Relaxed structures from a DFT study of Cu on Ga's site in GaN (P63mc)

They can include metastable forms, forms that only their symmetry keeps from distorting, and reference structures, such as a clean host or a free molecule. Many lattices were held, and may come from another functional. Learned potentials proposed many of the starting structures, and made any amorphous part.

A supercell with the defect (1 Cu, 77 Ga and 78 N atoms, charge +1, net moment 1 μB), relaxed in HSE06:
156
Lattice="11.1438 -2.7574 5.1846 -1.592 -8.2721 10.3692 6.3679 -5.5148 -10.3692" pbc="T T T"
N 7.959 -6.437 -8.412
Ga 6.369 -7.36 -7.769
N 6.369 -7.355 -5.819
N 9.554 -7.353 -5.824
N 12.738 -7.354 -5.825
N 4.78 -4.593 -5.838
Ga 6.369 -9.194 -5.186
Ga 4.777 -6.435 -5.187
Ga 7.961 -6.435 -5.185
Ga 11.139 -6.43 -5.182
N 6.366 -9.195 -3.226
N 9.552 -9.191 -3.231
N 12.737 -9.191 -3.23
N 15.921 -9.198 -3.229
N 4.776 -6.433 -3.233
N 7.959 -6.435 -3.232
N 11.144 -6.434 -3.231
N 3.185 -3.676 -3.233
N 6.367 -3.677 -3.235
Ga 4.777 -10.121 -2.613
Ga 7.964 -10.108 -2.594
Ga 11.143 -10.111 -2.592
Ga 14.321 -10.116 -2.589
Ga 6.366 -7.352 -2.596
Ga 9.551 -7.353 -2.593
Ga 12.728 -7.356 -2.588
Ga 15.9 -7.365 -2.604
Ga 4.776 -4.595 -2.594
Ga 7.958 -4.596 -2.595
N 6.369 -12.865 -0.635
N 4.78 -10.11 -0.634
N 7.964 -10.107 -0.638
N 11.145 -10.11 -0.638
N 14.329 -10.111 -0.636
N 3.191 -7.364 -0.638
N 6.365 -7.358 -0.64
N 9.552 -7.352 -0.639
N 12.737 -7.354 -0.637
N 4.774 -4.595 -0.64
N 7.956 -4.598 -0.64
N 11.144 -4.596 -0.638
N 3.177 -1.83 -0.639
Cu 4.786 -11.943 0.004
Ga 7.972 -11.931 0.01
Ga 11.144 -11.946 -0.001
Ga 14.327 -11.949 -0.002
Ga 6.389 -9.188 0.01
Ga 9.56 -9.186 0.001
Ga 12.737 -9.191 0.001
Ga 4.777 -6.433 0.002
Ga 7.963 -6.434 -0.001
Ga 11.145 -6.434 -0.001
Ga 14.328 -6.433 -0.002
Ga 3.183 -3.678 0.001
Ga 6.366 -3.677 -0.002
Ga 9.55 -3.68 -0.01
Ga 1.581 -0.936 0.015
N 4.782 -11.945 1.946
N 9.552 -14.706 1.954
N 14.33 -11.953 1.959
N 7.964 -11.946 1.955
N 11.145 -11.948 1.953
N 3.181 -9.19 1.958
N 6.373 -9.188 1.955
N 9.553 -9.191 1.954
N 12.739 -9.194 1.955
N 1.592 -6.435 1.953
N 4.776 -6.434 1.954
N 7.961 -6.434 1.953
N 11.146 -6.435 1.954
N 3.184 -3.677 1.953
N 6.368 -3.677 1.953
N 9.552 -3.681 1.951
Ga 6.388 -12.877 2.588
Ga 9.558 -12.869 2.594
Ga 12.733 -12.866 2.589
Ga 4.779 -10.087 2.588
Ga 7.965 -10.107 2.598
Ga 11.145 -10.109 2.592
Ga 14.33 -10.111 2.59
Ga 9.553 -7.353 2.592
Ga 12.738 -7.355 2.59
Ga 3.183 -7.346 2.595
Ga 6.369 -7.346 2.594
Ga 1.593 -4.597 2.593
Ga 4.776 -4.595 2.591
Ga 7.958 -4.596 2.586
Ga 11.144 -4.601 2.589
Ga 3.189 -1.843 2.594
Ga 6.367 -1.84 2.587
N 14.268 -15.66 4.52
N 6.366 -12.867 4.538
N 9.551 -12.867 4.546
N 12.732 -12.864 4.546
N 4.776 -10.111 4.538
N 7.96 -10.11 4.548
N 11.145 -10.108 4.547
N 3.184 -7.352 4.548
N 6.368 -7.35 4.546
N 9.552 -7.353 4.546
N 12.74 -7.357 4.545
N 1.593 -4.595 4.548
N 4.778 -4.594 4.546
N 7.96 -4.593 4.543
N 11.145 -4.603 4.546
N 1.591 -10.109 4.551
Ga 12.71 -14.681 5.199
Ga 4.777 -11.948 5.183
Ga 7.96 -11.947 5.184
Ga 11.136 -11.941 5.187
Ga 14.309 -11.95 5.201
Ga 3.183 -9.189 5.184
Ga 6.37 -9.19 5.184
Ga 9.553 -9.191 5.186
Ga 12.737 -9.194 5.185
Ga 1.593 -6.433 5.182
Ga 4.776 -6.432 5.186
Ga 7.961 -6.44 5.186
Ga 11.147 -6.446 5.186
Ga 3.185 -3.677 5.185
Ga 6.367 -3.677 5.187
Ga 9.56 -3.713 5.199
N 12.731 -14.702 7.14
N 7.958 -11.951 7.136
N 11.144 -11.949 7.139
N 3.183 -9.191 7.138
N 6.365 -9.192 7.136
N 9.551 -9.192 7.14
N 1.588 -6.433 7.143
N 4.774 -6.433 7.139
N 7.959 -6.435 7.138
N 11.145 -6.435 7.139
Ga 9.55 -12.868 7.776
Ga 12.731 -12.863 7.786
Ga 1.592 -10.11 7.773
Ga 4.774 -10.111 7.774
Ga 7.957 -10.112 7.771
Ga 11.144 -10.11 7.775
Ga 3.183 -7.354 7.774
Ga 6.365 -7.353 7.774
Ga 9.551 -7.354 7.775
Ga -0.008 -7.348 7.756
N 4.771 -10.11 9.73
N 7.956 -10.112 9.729
N 11.145 -10.11 9.731
N 3.177 -7.352 9.73
N 6.365 -7.352 9.731
N 9.551 -7.352 9.731
Ga 9.55 -9.192 10.349
Ga 11.141 -11.947 10.368
Ga 3.183 -9.19 10.37
Ga 6.363 -9.19 10.36
N 11.141 -11.945 12.329
N 6.366 -9.189 12.32
N 9.548 -9.194 12.312
Ga 7.959 -10.112 12.919
